Relaxed structures: Pt(111) on BaO(001) (rock salt structure)

The metal film is strained to fit the substrate, and the learned potential PET-MAD placed it. DFT then relaxed the substrate's upper half and the film's two nearest planes, with the rest of the film rigid.

The substrate's slab alone (21 Ba and 21 O atoms), relaxed in r2SCAN+rVV10:
42
Lattice="3.9016 3.9016 0 -15.6065 11.7049 0 0 0 26.4836" pbc="T T F"
Ba -1.952 1.947 5.5
Ba 1.949 1.947 5.5
Ba -5.854 5.848 5.5
Ba -1.952 5.848 5.5
Ba -9.756 9.75 5.5
Ba -5.854 9.75 5.5
Ba -9.756 13.652 5.5
O -3.928 3.886 5.596
O -0.027 3.886 5.596
O 3.875 3.886 5.596
O -7.83 7.787 5.596
O -3.928 7.787 5.596
O -11.732 11.689 5.596
O -7.83 11.689 5.596
Ba 0 0 8.231
O -1.951 1.951 8.231
O 1.951 1.951 8.231
Ba -3.902 3.902 8.231
Ba 0 3.902 8.231
O -5.852 5.852 8.231
O -1.951 5.852 8.231
Ba -7.803 7.803 8.231
Ba -3.902 7.803 8.231
O -9.754 9.754 8.231
O -5.853 9.754 8.231
Ba -11.705 11.705 8.231
Ba -7.803 11.705 8.231
O -9.754 13.656 8.231
O -3.879 3.908 10.861
O 0.023 3.908 10.861
O -7.78 7.81 10.861
O -3.879 7.81 10.861
O -15.584 11.711 10.861
O -11.682 11.711 10.861
O -7.78 11.711 10.861
Ba -1.954 1.952 10.954
Ba 1.948 1.951 10.954
Ba -5.856 5.853 10.954
Ba -1.954 5.853 10.954
Ba -9.757 9.755 10.954
Ba -5.856 9.755 10.954
Ba -9.757 13.656 10.954

The strained film alone (64 Pt atoms), relaxed in r2SCAN+rVV10:
64
Lattice="3.9016 3.9016 0 -15.6065 11.7049 0 0 0 26.4836" pbc="T T F"
Pt 0.69 1.3 13.26
Pt -1.993 2.031 13.26
Pt 2.641 3.251 13.26
Pt -0.042 3.982 13.26
Pt -2.724 4.714 13.26
Pt -5.407 5.445 13.26
Pt -8.089 6.177 13.26
Pt -0.773 6.665 13.26
Pt -3.456 7.396 13.26
Pt -6.138 8.128 13.26
Pt -8.82 8.859 13.26
Pt -11.503 9.591 13.26
Pt -6.87 10.81 13.26
Pt -9.552 11.542 13.26
Pt -12.234 12.273 13.26
Pt -10.284 14.224 13.26
Pt -0.852 0.898 15.539
Pt 1.098 2.849 15.539
Pt -1.584 3.581 15.539
Pt -4.266 4.312 15.539
Pt 0.367 5.531 15.539
Pt -2.316 6.263 15.539
Pt -4.998 6.995 15.539
Pt -7.68 7.726 15.539
Pt -10.363 8.458 15.539
Pt -3.047 8.945 15.539
Pt -5.729 9.677 15.539
Pt -8.412 10.408 15.539
Pt -11.094 11.14 15.539
Pt -13.777 11.872 15.539
Pt -9.143 13.091 15.539
Pt -11.826 13.822 15.539
Pt -0.443 2.447 17.785
Pt -3.126 3.179 17.785
Pt 1.507 4.398 17.785
Pt -1.175 5.13 17.785
Pt -3.857 5.861 17.785
Pt -6.54 6.593 17.785
Pt -9.222 7.324 17.785
Pt -1.906 7.812 17.785
Pt -4.589 8.543 17.785
Pt -7.271 9.275 17.785
Pt -9.954 10.007 17.785
Pt -12.636 10.738 17.785
Pt -8.003 11.957 17.785
Pt -10.685 12.689 17.785
Pt -13.368 13.42 17.785
Pt -11.417 15.371 17.785
Pt 0.695 1.309 20.052
Pt -1.988 2.041 20.052
Pt 2.645 3.26 20.052
Pt -0.037 3.992 20.052
Pt -2.719 4.723 20.052
Pt -5.402 5.455 20.052
Pt -8.084 6.186 20.052
Pt -0.769 6.674 20.052
Pt -3.451 7.405 20.052
Pt -6.133 8.137 20.052
Pt -8.816 8.869 20.052
Pt -11.498 9.6 20.052
Pt -6.865 10.819 20.052
Pt -9.547 11.551 20.052
Pt -12.23 12.282 20.052
Pt -10.279 14.233 20.052
